Relaxed structures from a DFT study of the Σ43 (335)[1-10] symmetric tilt grain boundary in rock-salt MgO

They can include metastable forms and reference structures, such as a clean host or a free molecule. Learned potentials proposed many of the starting structures, and made any amorphous part.

One form of the boundary (46 Mg and 46 O atoms), relaxed in r2SCAN:
92
Lattice="2.9725 0 0 -1.4863 9.746 0 0 3.0044 30.6503" pbc="T T T"
Mg 0 0 0
O 0 3.629 0.271
Mg 0 7.24 0.699
O 1.486 1.127 0.922
Mg 1.486 4.762 1.27
O 1.486 8.37 1.669
Mg 0 2.277 1.884
O 0 5.909 2.302
Mg 0 9.515 2.536
O 1.486 3.405 2.78
Mg 1.486 7.005 3.356
O 0 0.853 3.471
Mg 0 4.513 3.768
O 0 8.117 4.382
Mg 1.486 1.985 4.48
O 1.486 5.666 4.926
Mg 1.486 9.373 5.076
O 0 3.131 5.166
O 1.486 0.604 6.106
Mg 1.486 4.099 6.129
Mg 0 6.668 6.147
O 0 4.267 7.5
O 1.486 6.84 7.63
Mg 1.486 10.354 7.624
Mg 1.486 3.324 8.565
O 0 9.449 8.673
Mg 0 5.812 8.799
O 0 2.118 9.203
Mg 1.486 8.245 9.365
O 1.486 4.68 9.951
Mg 0 10.717 10.223
O 0 7.138 10.407
Mg 0 3.562 10.937
O 1.486 9.651 11.19
Mg 1.486 6.052 11.447
O 1.486 2.409 11.802
Mg 0 8.52 12.068
O 0 4.91 12.466
Mg 0 1.257 12.771
O 1.486 7.387 13.047
Mg 1.486 3.777 13.436
O 0 9.885 13.728
Mg 0 6.265 14.037
O 0 2.637 14.367
Mg 1.486 8.752 14.66
O 1.486 5.133 15.022
Mg 1.486 1.502 15.325
O 0 7.618 15.628
Mg 0 3.999 15.99
O 1.486 10.113 16.284
Mg 1.486 6.486 16.614
O 1.486 2.865 16.922
Mg 0 8.974 17.215
O 0 5.363 17.604
Mg 1.486 11.493 17.879
O 1.486 7.84 18.184
Mg 1.486 4.23 18.582
O 0 10.341 18.848
Mg 0 6.698 19.203
O 0 3.1 19.461
Mg 1.486 9.188 19.714
O 1.486 5.612 20.243
Mg 1.486 2.034 20.427
O 0 8.07 20.699
Mg 0 4.505 21.285
O 1.486 10.633 21.447
Mg 1.486 6.938 21.851
O 1.486 3.301 21.977
Mg 0 9.426 22.085
Mg 0 2.396 23.027
O 0 5.911 23.02
O 1.486 8.484 23.151
Mg 1.486 6.082 24.503
Mg 0 8.651 24.521
O 0 12.147 24.544
O 1.486 9.619 25.485
Mg 0 3.377 25.574
O 0 7.085 25.724
Mg 0 10.766 26.17
O 1.486 4.634 26.268
Mg 1.486 8.237 26.882
O 1.486 11.897 27.179
Mg 0 5.745 27.294
O 0 9.345 27.87
Mg 1.486 3.235 28.115
O 1.486 6.841 28.349
Mg 1.486 10.474 28.767
O 0 4.38 28.981
Mg 0 7.988 29.381
O 0 11.624 29.729
Mg 1.486 5.51 29.951
O 1.486 9.122 30.38

One form of the boundary (46 Mg and 46 O atoms), relaxed in r2SCAN:
92
Lattice="2.9725 0 0 -1.4863 9.746 0 0 -1.962 30.6442" pbc="T T T"
O 0 0 0
Mg 0 3.622 0.33
O 0 7.267 0.584
Mg 1.486 1.124 1.009
O 1.486 4.75 1.271
Mg 1.486 8.392 1.568
O 0 2.245 1.995
Mg 0 5.901 2.219
O 0 9.538 2.601
Mg 1.486 3.393 2.865
O 1.486 7.038 3.095
Mg 0 0.888 3.666
O 0 4.48 3.802
Mg 0 8.143 4.077
O 1.486 1.997 4.702
Mg 1.486 5.611 4.806
O 1.486 9.296 5.234
Mg 0 3.253 5.402
O 0 6.763 5.481
O 1.486 4.233 6.43
Mg 1.486 7.734 6.441
Mg 1.486 0.555 6.456
O 0 7.902 7.812
O 0 0.73 7.939
Mg 0 4.242 7.945
Mg 1.486 6.96 8.879
O 1.486 3.34 8.995
Mg 1.486 -0.298 9.11
O 0 5.755 9.521
Mg 0 2.135 9.685
O 1.486 8.317 10.264
Mg 1.486 4.607 10.544
O 1.486 1.028 10.721
Mg 0 7.198 11.251
O 0 3.542 11.509
Mg 0 -0.059 11.76
O 1.486 6.046 12.123
Mg 1.486 2.413 12.387
O 0 8.545 12.777
Mg 0 4.893 13.095
O 0 1.278 13.362
Mg 1.486 7.411 13.75
O 1.486 3.777 14.047
Mg 1.486 0.154 14.342
O 0 6.274 14.697
Mg 0 2.648 14.982
O 0 -0.981 15.322
Mg 1.486 5.136 15.662
O 1.486 1.51 15.947
Mg 0 7.63 16.302
O 0 4.007 16.598
Mg 0 0.373 16.894
O 1.486 6.506 17.282
Mg 1.486 2.891 17.549
O 1.486 -0.761 17.867
Mg 0 5.371 18.257
O 0 1.738 18.521
Mg 1.486 7.843 18.885
O 1.486 4.242 19.135
Mg 1.486 0.586 19.394
O 0 6.756 19.923
Mg 0 3.177 20.1
O 0 -0.532 20.381
Mg 1.486 5.649 20.959
O 1.486 2.029 21.123
Mg 0 8.082 21.534
O 0 4.444 21.649
Mg 0 0.824 21.765
Mg 1.486 3.542 22.699
O 1.486 7.054 22.705
O 1.486 -0.118 22.832
Mg 0 0.05 24.203
O 0 3.551 24.214
Mg 0 7.229 24.188
O 1.486 1.021 25.164
Mg 1.486 4.531 25.242
O 0 -1.512 25.411
Mg 0 2.173 25.838
O 0 5.787 25.942
Mg 1.486 -0.359 26.567
O 1.486 3.304 26.842
Mg 1.486 6.896 26.979
O 0 0.746 27.549
Mg 0 4.391 27.779
O 1.486 -1.754 28.043
Mg 1.486 1.883 28.425
O 1.486 5.539 28.649
Mg 0 -0.608 29.076
O 0 3.034 29.373
Mg 0 6.66 29.635
O 1.486 0.517 30.061
Mg 1.486 4.162 30.314

One form of the boundary (94 Mg and 94 O atoms), relaxed in r2SCAN:
188
Lattice="5.945 0 0 -1.4863 9.746 0 1.4697 -4.7486 31.6193" pbc="T T T"
O 0 0 0
O 2.973 0 0
Mg 0.001 3.629 0.319
Mg 2.971 3.629 0.319
O 0 7.253 0.645
O 2.973 7.252 0.644
Mg 1.486 1.143 0.946
Mg 4.459 1.143 0.945
O 1.486 4.756 1.29
O 4.459 4.757 1.29
Mg 1.49 8.372 1.606
Mg 4.456 8.373 1.607
O 0 2.271 1.903
O 2.972 2.267 1.902
Mg 0 5.888 2.254
Mg 2.972 5.882 2.267
O 1.484 -0.226 2.585
O 4.461 -0.228 2.586
Mg 1.489 3.408 2.91
Mg 4.456 3.41 2.909
O 1.488 7.017 3.184
O 4.457 7.021 3.188
Mg -0.003 0.949 3.465
Mg 2.975 0.935 3.467
O -0.001 4.516 3.886
O 2.973 4.509 3.894
Mg 0.003 8.12 4.151
Mg 2.971 8.095 4.177
O 1.486 2.04 4.431
O 4.458 2.048 4.431
Mg 1.447 5.631 4.86
Mg 4.498 5.632 4.861
O 2.983 -0.531 5.206
O 5.934 -0.518 5.241
Mg 2.971 3.163 5.587
Mg 0 3.257 5.618
O 2.973 6.727 5.702
O -0.001 6.836 5.667
Mg 1.477 0.723 5.884
Mg 4.465 0.733 5.88
O 1.475 4.33 6.575
O 4.473 4.331 6.587
Mg 1.422 7.724 6.762
Mg 4.523 7.72 6.771
O 2.969 1.624 6.885
O -0.002 1.732 6.922
Mg 2.97 5.325 7.295
O 2.969 7.247 8.167
Mg 1.513 1.648 8.325
Mg 4.418 1.653 8.329
O 0.001 7.778 8.307
Mg -0.012 4.097 8.518
O 2.978 0.62 9.301
O 5.913 0.582 9.268
Mg 1.478 6.831 9.496
Mg 4.453 6.833 9.5
O 1.398 3.1 9.645
O 4.528 3.103 9.651
Mg 1.475 -0.491 10.012
O -0.008 5.596 10.105
Mg 4.449 -0.396 10.181
O 2.964 5.713 10.376
Mg -0.002 2.018 10.723
Mg 2.954 2.075 10.685
O 2.96 -1.616 11.009
O 5.942 -1.62 11.016
Mg 1.499 4.49 11.168
Mg 4.428 4.488 11.168
O 1.476 0.903 11.712
O 4.451 0.907 11.735
Mg -0.008 7.035 12.022
Mg 2.964 6.998 11.994
O -0.008 3.416 12.249
O 2.963 3.405 12.237
Mg 2.953 -0.2 12.642
Mg 5.947 -0.208 12.649
O 1.462 5.892 12.89
O 4.466 5.891 12.892
Mg 1.476 2.277 13.244
Mg 4.451 2.28 13.25
O 1.479 -1.359 13.586
O 4.449 -1.364 13.578
Mg -0.008 4.752 13.838
Mg 2.963 4.754 13.838
O 2.963 1.143 14.238
O 5.938 1.142 14.24
Mg 1.479 7.254 14.535
Mg 4.449 7.254 14.536
O 1.48 3.632 14.825
O 4.448 3.632 14.824
Mg 1.478 0.015 15.2
Mg 4.45 0.013 15.194
O -0.008 6.124 15.475
O 2.964 6.123 15.469
Mg -0.008 2.499 15.81
Mg 2.964 2.499 15.81
O 5.936 -1.127 16.144
O 2.965 -1.125 16.151
Mg 1.478 4.985 16.425
Mg 4.45 4.982 16.419
O 1.48 1.366 16.795
O 4.449 1.365 16.795
Mg 1.479 -2.256 17.083
Mg 4.449 -2.257 17.084
O -0.009 3.855 17.379
O 2.966 3.854 17.381
Mg 2.965 0.243 17.781
Mg 5.936 0.245 17.781
O 1.479 6.362 18.042
O 4.449 6.356 18.034
Mg 1.477 2.718 18.37
Mg 4.452 2.72 18.375
O 1.462 -0.894 18.728
O 4.466 -0.895 18.729
Mg -0.019 5.206 18.97
Mg 2.975 5.197 18.978
O 2.965 1.593 19.382
O 5.937 1.581 19.37
Mg 2.964 -2 19.626
Mg 5.936 -2.038 19.598
O 1.477 4.09 19.884
O 4.452 4.095 19.907
Mg 1.501 0.51 20.451
Mg 4.429 0.507 20.452
O -0.014 6.617 20.603
O 2.969 6.613 20.61
Mg 2.974 2.922 20.934
Mg 5.93 2.98 20.896
O 2.964 -0.715 21.244
Mg 1.48 5.393 21.439
O 5.936 -0.598 21.515
Mg 4.454 5.488 21.607
O 1.4 1.894 21.968
O 4.53 1.898 21.975
Mg 1.475 -1.835 22.119
Mg 4.451 -1.833 22.123
O 2.95 4.378 22.319
O 0.015 4.416 22.351
Mg 5.941 0.901 23.102
O 5.927 -2.78 23.312
Mg 1.51 3.344 23.291
Mg 4.415 3.349 23.294
O 2.96 -2.25 23.452
Mg 2.959 -0.327 24.325
O 5.93 3.266 24.697
O 2.959 3.373 24.735
Mg 1.406 -2.722 24.848
Mg 4.506 -2.727 24.857
O 1.456 0.666 25.032
O 4.453 0.668 25.044
Mg 1.463 4.265 25.74
Mg 4.451 4.274 25.735
O 2.955 -1.73 25.917
O 5.93 -1.838 25.952
Mg 5.928 1.741 26.002
Mg 2.958 1.834 26.033
O -0.006 5.515 26.378
O 2.945 5.528 26.413
Mg 1.43 -0.635 26.758
Mg 4.481 -0.634 26.759
O 1.471 2.95 27.188
O 4.443 2.958 27.188
Mg 2.958 -3.098 27.443
Mg 5.926 -3.122 27.469
O 2.956 0.489 27.725
O 5.929 0.481 27.734
Mg 5.931 4.048 28.154
Mg 2.954 4.063 28.152
O 1.472 -2.024 28.431
O 4.44 -2.019 28.435
Mg 1.473 1.587 28.71
Mg 4.44 1.59 28.709
O 1.467 5.225 29.033
O 4.445 5.223 29.035
Mg 2.956 -0.885 29.352
Mg 5.928 -0.89 29.365
O 2.956 2.731 29.717
O 5.929 2.727 29.716
Mg 1.473 -3.376 30.012
Mg 4.439 -3.374 30.013
O 1.47 0.24 30.329
O 4.442 0.241 30.329
Mg 1.47 3.854 30.674
Mg 4.442 3.854 30.673
O 2.956 -2.255 30.975
O 5.929 -2.256 30.974
Mg 2.957 1.368 31.3
Mg 5.927 1.368 31.3

One form of the boundary (47 Mg and 47 O atoms), relaxed in r2SCAN:
94
Lattice="2.9725 0 0 -1.4863 9.746 0 1.4863 4.4472 31.2894" pbc="T T T"
O 0 0 0
Mg 0 3.63 0.34
O 0 7.255 0.625
Mg 1.486 1.135 0.98
O 1.486 4.758 1.276
Mg 1.486 8.393 1.572
O 0 2.26 1.96
Mg 0 5.875 2.227
O 0 9.526 2.545
Mg 1.486 3.394 2.935
O 1.486 7.028 3.199
Mg 2.973 0.923 3.562
O 0 4.524 3.813
Mg 0 8.179 4.071
O 1.486 2.01 4.6
Mg 1.486 5.589 4.78
O 1.486 9.298 5.058
Mg 0 3.117 5.636
O 0 6.736 5.802
Mg 0 10.43 6.211
O 1.486 4.321 6.328
Mg 1.486 7.942 6.443
O 2.973 1.711 7.383
Mg 0 5.219 7.381
O 0 8.885 7.51
Mg 1.486 1.53 8.866
O 1.486 5.204 8.896
Mg 1.486 8.711 8.88
O 0 7.737 9.835
Mg 2.973 4.227 9.926
O 1.486 10.274 10.088
Mg 1.486 6.587 10.515
O 1.486 2.975 10.634
Mg 0 9.119 11.241
O 0 5.454 11.522
Mg 2.973 1.864 11.664
O 1.486 8.013 12.214
Mg 1.486 4.37 12.465
O 0 10.517 12.722
Mg 0 6.876 13.098
O 2.973 3.224 13.351
Mg 1.486 9.368 13.74
O 1.486 5.721 14.05
Mg 1.486 2.104 14.335
O 0 8.241 14.709
Mg 2.973 4.601 15.003
O 1.486 10.733 15.327
Mg 1.486 7.097 15.645
O 1.486 3.46 15.962
Mg 0 9.592 16.286
O 2.973 5.952 16.581
Mg 1.486 12.09 16.955
O 1.486 8.472 17.239
Mg 1.486 4.825 17.549
O 0 10.969 17.938
Mg 2.973 7.317 18.191
O 2.973 3.676 18.567
Mg 1.486 9.824 18.824
O 1.486 6.18 19.075
Mg 0 12.329 19.625
O 2.973 8.739 19.767
Mg 2.973 5.075 20.049
O 1.486 11.218 20.656
Mg 1.486 7.606 20.774
O 1.486 3.919 21.201
Mg 0 9.966 21.363
O 2.973 6.456 21.454
Mg 1.486 5.482 22.41
O 1.486 8.99 22.393
Mg 1.486 12.663 22.424
O 2.973 5.308 23.78
Mg 2.973 8.974 23.908
O 0 12.482 23.906
Mg 1.486 6.251 24.847
O 1.486 9.873 24.962
Mg 2.973 3.763 25.078
O 2.973 7.457 25.488
Mg 2.973 11.076 25.653
O 1.486 4.895 26.231
Mg 1.486 8.604 26.51
O 1.486 12.184 26.689
Mg 2.973 6.014 27.218
O 2.973 9.67 27.476
Mg 0 13.27 27.727
O 1.486 7.166 28.09
Mg 1.486 10.799 28.355
O 2.973 4.667 28.744
Mg 2.973 8.319 29.062
O 2.973 11.934 29.329
Mg 1.486 5.801 29.717
O 1.486 9.435 30.014
Mg 1.486 13.058 30.31
O 2.973 6.938 30.664
Mg 2.973 10.564 30.949

One form of the boundary (92 Mg and 92 O atoms), relaxed in r2SCAN:
184
Lattice="5.945 0 0 1.4863 9.746 0 0.8536 0.2551 31.5929" pbc="T T T"
O 1.482 0.001 -0.003
O 4.463 -0.001 0.003
Mg 1.488 3.622 0.32
Mg 4.459 3.618 0.321
O 1.484 7.262 0.608
O 4.457 7.26 0.613
Mg 2.972 1.124 0.997
Mg 5.952 1.127 0.992
O 2.97 4.759 1.275
O 5.943 4.75 1.278
Mg 2.975 8.396 1.585
Mg 5.942 8.388 1.584
O 1.504 2.259 1.96
O 4.447 2.257 1.955
Mg 1.483 5.907 2.233
Mg 4.452 5.901 2.228
O 4.461 9.533 2.583
O 7.444 9.525 2.595
Mg 2.969 3.404 2.842
Mg 5.945 3.384 2.852
O 2.964 7.034 3.143
O 5.941 7.012 3.133
Mg 4.507 0.878 3.616
Mg 1.468 0.877 3.674
O 1.49 4.504 3.842
O 4.429 4.507 3.832
Mg 4.458 8.129 4.095
Mg 1.48 8.17 4.124
O 5.943 2.114 4.46
O 2.996 1.982 4.712
Mg 2.956 5.621 4.835
Mg 5.927 5.631 4.81
O 5.918 9.202 5.125
O 3.109 9.276 5.238
Mg 4.479 3.209 5.346
Mg 1.432 3.196 5.362
O 4.447 6.74 5.589
O 1.473 6.764 5.572
Mg 3.177 0.526 6.173
O 2.861 4.097 6.538
O 5.845 4.118 6.532
Mg 2.899 7.794 6.474
Mg 5.923 7.774 6.461
Mg 1.271 4.065 7.987
Mg 4.244 4.051 7.973
O 4.174 7.809 7.985
O 7.19 7.839 7.984
O 3.912 0.598 8.276
Mg 2.674 6.836 8.936
Mg 5.645 6.799 8.918
O 5.67 3.161 9.132
O 2.644 3.189 9.154
Mg 6.898 9.277 9.262
Mg 4.205 9.202 9.383
O 1.187 5.631 9.667
O 4.165 5.618 9.663
Mg 4.11 1.987 9.79
Mg 1.174 2.169 10.098
O 5.629 8.147 10.428
O 2.67 8.19 10.398
Mg 2.687 4.511 10.653
Mg 5.621 4.499 10.651
O 5.634 0.883 10.847
O 2.62 0.894 10.922
Mg 4.15 7.033 11.377
Mg 7.125 7.042 11.359
O 1.168 3.416 11.679
O 4.145 3.409 11.661
Mg 2.644 9.537 11.915
Mg 5.625 9.54 11.942
O 2.662 5.909 12.267
O 5.635 5.903 12.273
Mg 2.67 2.283 12.571
Mg 5.608 2.29 12.572
O 4.144 8.403 12.931
O 7.115 8.408 12.925
Mg 1.171 4.767 13.237
Mg 4.146 4.762 13.235
O 1.161 1.144 13.524
O 4.144 1.14 13.524
Mg 2.658 7.273 13.89
Mg 5.632 7.27 13.891
O 2.657 3.638 14.203
O 5.627 3.638 14.205
Mg 4.138 9.76 14.509
Mg 7.117 9.76 14.51
O 4.144 6.135 14.834
O 7.117 6.136 14.835
Mg 1.168 2.506 15.141
Mg 4.141 2.508 15.15
O 2.657 8.631 15.487
O 5.63 8.631 15.489
Mg 2.657 5.001 15.796
Mg 5.628 5.001 15.797
O 2.655 1.37 16.104
O 5.628 1.37 16.106
Mg 4.144 7.493 16.443
Mg 7.117 7.495 16.452
O 1.168 3.865 16.758
O 4.141 3.866 16.759
Mg 1.168 0.241 17.083
Mg 4.147 0.241 17.084
O 2.658 6.363 17.388
O 5.628 6.363 17.39
Mg 2.653 2.731 17.702
Mg 5.627 2.728 17.703
O 4.141 8.861 18.068
O 7.124 8.857 18.069
Mg 4.139 5.24 18.358
Mg 7.114 5.234 18.355
O 1.17 1.594 18.668
O 4.14 1.598 18.661
Mg 2.677 7.711 19.021
Mg 5.615 7.718 19.022
O 2.65 4.098 19.32
O 5.623 4.092 19.326
Mg 2.66 0.461 19.651
Mg 5.641 0.464 19.678
O 4.14 6.592 19.932
O 7.117 6.585 19.914
Mg 1.16 2.959 20.234
Mg 4.135 2.968 20.216
O 2.651 9.118 20.746
O 5.665 9.107 20.671
Mg 2.664 5.502 20.942
Mg 5.597 5.49 20.94
O 5.615 1.811 21.195
O 2.656 1.854 21.165
Mg 7.111 7.832 21.495
Mg 4.175 8.014 21.802
O 4.12 4.383 21.93
O 7.098 4.37 21.926
Mg 4.08 0.799 22.21
Mg 1.387 0.724 22.331
O 5.641 6.812 22.439
O 2.615 6.841 22.461
Mg 2.639 3.202 22.675
Mg 5.611 3.165 22.657
O 4.372 9.403 23.317
O 1.095 2.162 23.609
O 4.111 2.192 23.608
Mg 7.014 5.936 23.606
Mg 4.041 5.951 23.62
Mg 2.361 2.227 25.132
Mg 5.386 2.207 25.119
O 2.44 5.883 25.06
O 5.424 5.904 25.055
Mg 5.108 9.475 25.42
O 6.812 3.237 26.021
O 3.838 3.261 26.004
Mg 3.806 6.792 26.247
Mg 6.853 6.806 26.231
O 5.176 0.725 26.355
O 2.367 0.799 26.467
Mg 2.358 4.37 26.783
Mg 5.329 4.38 26.758
O 5.289 8.019 26.881
O 2.341 7.887 27.133
Mg 6.805 1.831 27.469
Mg 3.827 1.872 27.498
O 3.856 5.494 27.761
O 6.795 5.497 27.751
Mg 6.817 9.124 27.919
Mg 3.778 9.123 27.977
O 5.32 2.968 28.45
O 2.343 2.989 28.46
Mg 2.339 6.617 28.741
Mg 5.316 6.597 28.751
O 0.841 0.477 28.998
O 3.824 0.468 29.01
Mg 3.833 4.1 29.365
Mg 6.802 4.094 29.36
O 3.838 7.744 29.638
O 6.781 7.742 29.633
Mg 2.343 1.613 30.009
Mg 5.31 1.606 30.007
O 5.315 5.242 30.318
O 2.341 5.251 30.315
Mg 2.333 8.874 30.601
Mg 5.313 8.877 30.596
O 3.828 2.742 30.98
O 6.801 2.739 30.985
Mg 3.826 6.384 31.272
Mg 6.797 6.379 31.273

One form of the boundary (50 Mg and 50 O atoms), relaxed in r2SCAN:
100
Lattice="2.9725 0 0 -1.4863 9.746 0 0 2.6373 34.3494" pbc="T T T"
Mg 1.486 0 0
O 1.486 3.626 0.327
Mg 1.486 7.26 0.648
O 0 1.135 0.957
Mg 0 4.764 1.275
O 0 8.386 1.608
Mg 1.486 2.255 1.907
O 1.486 5.891 2.232
Mg 1.486 9.513 2.595
O 0 3.398 2.9
Mg 0 7.036 3.213
O 1.486 0.92 3.515
Mg 1.486 4.551 3.819
O 1.486 8.151 4.174
Mg 0 2.009 4.429
O 0 5.64 4.768
Mg 0 9.181 5.277
O 1.486 3.17 5.545
Mg 1.486 6.837 5.798
O 0 0.719 6.031
Mg 0 4.414 6.351
O 0 7.78 6.718
Mg 1.486 1.645 6.825
O 1.486 5.328 7.381
Mg 0 6.577 8.228
O 1.486 1.746 8.716
Mg 1.486 10.327 9.449
O 1.486 6.602 9.816
Mg 1.486 2.907 10.228
O 0 9.304 10.468
Mg 0 5.724 10.835
O 0 2.005 11.157
Mg 1.486 8.118 11.207
O 1.486 4.43 11.593
Mg 0 10.545 12.078
O 0 6.973 12.381
Mg 0 3.335 12.708
O 1.486 9.474 13.033
Mg 1.486 5.888 13.339
O 1.486 2.231 13.664
Mg 0 8.346 13.94
O 0 4.72 14.252
Mg 1.486 10.828 14.62
O 1.486 7.206 14.94
Mg 1.486 3.58 15.254
O 0 9.703 15.582
Mg 0 6.084 15.894
O 0 2.456 16.212
Mg 1.486 8.573 16.529
O 1.486 4.946 16.841
Mg 1.486 1.319 17.175
O 0 7.437 17.508
Mg 0 3.81 17.82
O 1.486 9.927 18.137
Mg 1.486 6.3 18.456
O 1.486 2.681 18.767
Mg 0 8.803 19.096
O 0 5.177 19.41
Mg 0 1.555 19.73
O 1.486 7.664 20.097
Mg 1.486 4.038 20.409
O 0 10.153 20.685
Mg 0 6.496 21.01
O 0 2.909 21.316
Mg 1.486 9.048 21.642
O 1.486 5.411 21.968
Mg 1.486 1.839 22.272
O 0 7.953 22.757
Mg 0 4.265 23.143
O 1.486 10.378 23.193
Mg 1.486 6.659 23.514
O 1.486 3.08 23.881
Mg 0 9.476 24.121
O 0 5.781 24.534
Mg 0 2.057 24.9
O 0 10.638 25.633
Mg 1.486 5.806 26.122
O 0 7.055 26.969
Mg 0 10.739 27.524
O 1.486 4.603 27.631
Mg 1.486 7.969 27.998
O 1.486 11.664 28.319
Mg 0 5.546 28.552
O 0 9.213 28.805
Mg 1.486 3.202 29.072
O 1.486 6.743 29.581
Mg 1.486 10.375 29.921
O 0 4.232 30.176
Mg 0 7.832 30.53
O 0 11.464 30.835
Mg 1.486 5.347 31.136
O 1.486 8.985 31.45
Mg 0 2.87 31.754
O 0 6.492 32.117
Mg 0 10.129 32.442
O 1.486 3.998 32.742
Mg 1.486 7.619 33.074
O 1.486 11.249 33.392
Mg 0 5.123 33.701
O 0 8.758 34.023
